Relaxed structures from a DFT study of IrF2 adsorbed on Al/Ir-terminated IrAl(110)

They can include metastable forms and reference structures, such as a clean host or a free molecule. Learned potentials proposed many of the starting structures, and made any amorphous part.

A slab (Al32F2Ir33), relaxed in rev-vdW-DF2 with the first 32 atoms held:
67
Lattice="10.4141 0 0 -3.4714 9.8185 0 0 0 22.5" pbc="T T F"
Ir 0.868 1.227 6
Al 3.471 1.227 6
Ir 6.075 1.227 6
Al 8.678 1.227 6
Al 0 3.682 6
Ir 2.603 3.682 6
Al 5.207 3.682 6
Ir 7.81 3.682 6
Ir -0.868 6.136 6
Al 1.736 6.136 6
Ir 4.339 6.136 6
Al 6.943 6.136 6
Al -1.736 8.591 6
Ir 0.868 8.591 6
Al 3.471 8.591 6
Ir 6.075 8.591 6
Al 0 0 8.126
Ir 2.603 0 8.126
Al 5.207 0 8.126
Ir 7.81 0 8.126
Ir -0.868 2.455 8.126
Al 1.736 2.455 8.126
Ir 4.339 2.455 8.126
Al 6.943 2.455 8.126
Al -1.736 4.909 8.126
Ir 0.868 4.909 8.126
Al 3.471 4.909 8.126
Ir 6.075 4.909 8.126
Ir -2.603 7.364 8.126
Al 0 7.364 8.126
Ir 2.603 7.364 8.126
Al 5.207 7.364 8.126
Ir 0.852 1.244 10.208
Al 3.472 1.227 10.237
Ir 6.092 1.21 10.208
Ir 2.605 3.688 10.198
Ir 7.833 3.672 10.209
Ir -0.862 6.14 10.198
Ir 4.334 6.133 10.198
Al 6.943 6.136 10.237
Ir 0.867 8.584 10.198
Ir 6.053 8.601 10.208
Al 8.679 1.227 10.261
Al 0.007 3.691 10.282
Al 5.222 3.672 10.283
Al 1.736 6.136 10.252
Al -1.75 8.601 10.283
Al 3.465 8.582 10.282
Ir 2.634 0.033 12.255
Ir 7.859 0.066 12.334
Ir 4.311 2.421 12.255
Ir 9.501 2.388 12.334
Ir 0.886 4.933 12.271
Ir 6.097 4.947 12.255
Ir 2.587 7.339 12.271
Ir 7.789 7.325 12.255
Al 1.704 2.466 12.493
Al -1.713 4.882 12.493
Al 3.5 4.889 12.5
Al -0.027 7.383 12.5
Al 5.186 7.391 12.493
Al 1.77 9.806 12.493
Al 6.823 2.54 12.77
Al -3.349 9.733 12.771
Ir 8.679 1.227 14.514
F 10.329 0.06 14.6
F 7.029 2.394 14.599

A slab (Al32F2Ir33), relaxed in rev-vdW-DF2 with the first 32 atoms held:
67
Lattice="10.4141 0 0 -3.4714 9.8185 0 0 0 22.5" pbc="T T F"
Ir 0.868 1.227 6
Al 3.471 1.227 6
Ir 6.075 1.227 6
Al 8.678 1.227 6
Al 0 3.682 6
Ir 2.603 3.682 6
Al 5.207 3.682 6
Ir 7.81 3.682 6
Ir -0.868 6.136 6
Al 1.736 6.136 6
Ir 4.339 6.136 6
Al 6.943 6.136 6
Al -1.736 8.591 6
Ir 0.868 8.591 6
Al 3.471 8.591 6
Ir 6.075 8.591 6
Al 0 0 8.126
Ir 2.603 0 8.126
Al 5.207 0 8.126
Ir 7.81 0 8.126
Ir -0.868 2.455 8.126
Al 1.736 2.455 8.126
Ir 4.339 2.455 8.126
Al 6.943 2.455 8.126
Al -1.736 4.909 8.126
Ir 0.868 4.909 8.126
Al 3.471 4.909 8.126
Ir 6.075 4.909 8.126
Ir -2.603 7.364 8.126
Al 0 7.364 8.126
Ir 2.603 7.364 8.126
Al 5.207 7.364 8.126
Ir 0.868 1.227 10.212
Ir 6.075 1.227 10.187
Ir 2.609 3.69 10.207
Al 5.231 3.688 10.241
Ir 7.851 3.653 10.215
Ir -0.868 6.136 10.188
Ir 4.339 6.136 10.188
Al 6.944 6.112 10.241
Al 1.734 6.161 10.241
Ir 0.828 8.62 10.215
Al 3.447 8.585 10.241
Ir 6.069 8.583 10.207
Al 3.459 1.232 10.302
Al 8.691 1.222 10.302
Al 0.009 3.672 10.303
Al -1.745 8.601 10.303
Ir 4.431 2.495 12.245
Ir 0.876 5.009 12.244
Ir 7.802 7.263 12.244
Ir 4.248 9.778 12.245
Ir 2.571 0.025 12.348
Ir -0.836 2.43 12.348
Ir 6.1 4.89 12.259
Ir 2.578 7.383 12.259
Al 5.146 0.002 12.537
Al 7.004 2.452 12.537
Al 1.867 2.64 12.522
Al -1.712 4.852 12.536
Al 3.522 4.981 12.498
Al 5.156 7.292 12.498
Al -0.023 7.421 12.536
Al 6.812 9.633 12.522
Ir 0.868 1.227 14.258
F 2.03 2.873 14.392
F 6.648 9.401 14.392
